Relaxed surfaces of HfVGe (I4/mmm)

Miller indices refer to the conventional cell with roughly a = 3.7 Å, c = 14.2 Å. A slab's termination, or an adsorbate's site, needn't be the most stable one. Unless it was free, the lattice is the bulk crystal's, which may come from another functional.

A (001) slab (4 Ge, 4 Hf and 4 V atoms), relaxed in PBEsol:
12
Lattice="3.6767 0 0 0 3.6767 0 0 0 27.2024" pbc="T T F"
Hf 0 0 7.794
Ge 1.838 1.838 8.196
V 1.838 0 10.05
V 0 1.838 10.05
Ge 1.838 1.838 11.88
Hf 0 0 12.536
Hf 1.838 1.838 14.667
Ge 0 0 15.322
V 1.838 0 17.152
V 0 1.838 17.152
Ge 0 0 19.006
Hf 1.838 1.838 19.408

A (112) slab (10 Ge, 10 Hf and 10 V atoms), relaxed in PBEsol:
30
Lattice="5.1996 0 0 0 7.5995 0 0 0 25.9661" pbc="T T F"
Ge 0 0.798 7.361
Hf 2.6 1.431 7.875
V 1.189 6.273 8.274
V 4.011 6.273 8.274
Ge 2.6 4.123 8.42
Hf 0 3.418 8.507
Ge 2.6 7.523 10.005
Hf 0 0.619 10.173
V 1.316 5.36 10.54
V 3.884 5.36 10.54
Hf 2.6 2.578 10.861
Ge 0 3.219 11.141
Ge 0 6.644 12.389
Hf 2.6 7.312 12.652
V 1.3 4.487 12.983
V 3.9 4.487 12.983
Hf 0 1.661 13.314
Ge 2.6 2.329 13.577
Ge 2.6 5.754 14.825
Hf 0 6.395 15.105
V 1.284 3.613 15.426
V 3.916 3.613 15.426
Hf 2.6 0.755 15.793
Ge 0 1.45 15.961
Ge 0 4.85 17.547
Hf 2.6 5.555 17.459
V 1.411 2.7 17.692
V 3.789 2.7 17.692
Hf 0 7.542 18.091
Ge 2.6 0.576 18.605

A (110) slab (10 Ge, 10 Hf and 10 V atoms), relaxed in PBEsol with the first 12 atoms held:
30
Lattice="5.1996 0 0 -2.5998 7.141 0 0 0 26.6992" pbc="T T F"
V 1.3 0 11.4
V 3.9 0 11.4
Ge 2.6 1.825 12.7
Hf 0 2.531 12.7
Hf 2.6 4.61 12.7
Ge 0 5.316 12.7
V 1.3 0 14
V 3.9 0 14
Ge 0 1.825 15.299
Hf 2.6 2.531 15.299
Hf 0 4.61 15.299
Ge 2.6 5.316 15.299
Ge 2.6 1.786 7.375
Ge 0 5.355 7.375
Hf 0 2.562 7.632
Hf 2.6 4.578 7.632
V 1.318 0 8.787
V 3.882 0 8.787
Ge 0 1.802 10.122
Hf 2.6 2.534 10.078
Hf 0 4.607 10.078
Ge 2.6 5.338 10.122
V 1.341 0 16.544
V 3.859 0 16.544
Hf 0 2.519 17.812
Hf 2.6 4.622 17.812
Ge 2.6 1.861 18.104
Ge 0 5.28 18.104
V 0.942 0 18.979
V 4.258 0 18.979

A (114) slab (10 Ge, 10 Hf and 10 V atoms), relaxed in PBEsol:
30
Lattice="5.1996 0 0 2.5998 8.8335 0 0 0 24.2844" pbc="T T F"
Hf 2.6 0.805 7.653
Ge 5.2 1.325 7.73
Ge 2.6 5.681 7.804
V 1.397 3.429 8.127
V 3.803 3.429 8.127
Hf 5.2 6.234 8.457
Hf 2.6 7.955 9.479
Ge 5.2 8.513 10.008
V 1.293 1.935 10.057
V 3.907 1.935 10.057
Ge 5.2 4.187 10.113
Hf 2.6 4.765 10.49
Hf 5.2 6.446 11.689
V 1.3 0.417 12.142
V 3.9 0.417 12.142
Ge 2.6 7.027 12.081
Ge 2.6 2.64 12.204
Hf 5.2 3.221 12.595
Hf 2.6 4.902 13.795
Ge 5.2 5.479 14.172
V 3.907 7.732 14.227
V 6.492 7.732 14.227
Ge 5.2 1.154 14.276
Hf 2.6 1.712 14.806
Hf 5.2 3.432 15.827
V 3.803 6.237 16.158
V 6.596 6.237 16.158
Ge 2.6 3.986 16.48
Hf 5.2 0.028 16.632
Ge 5.2 8.342 16.555
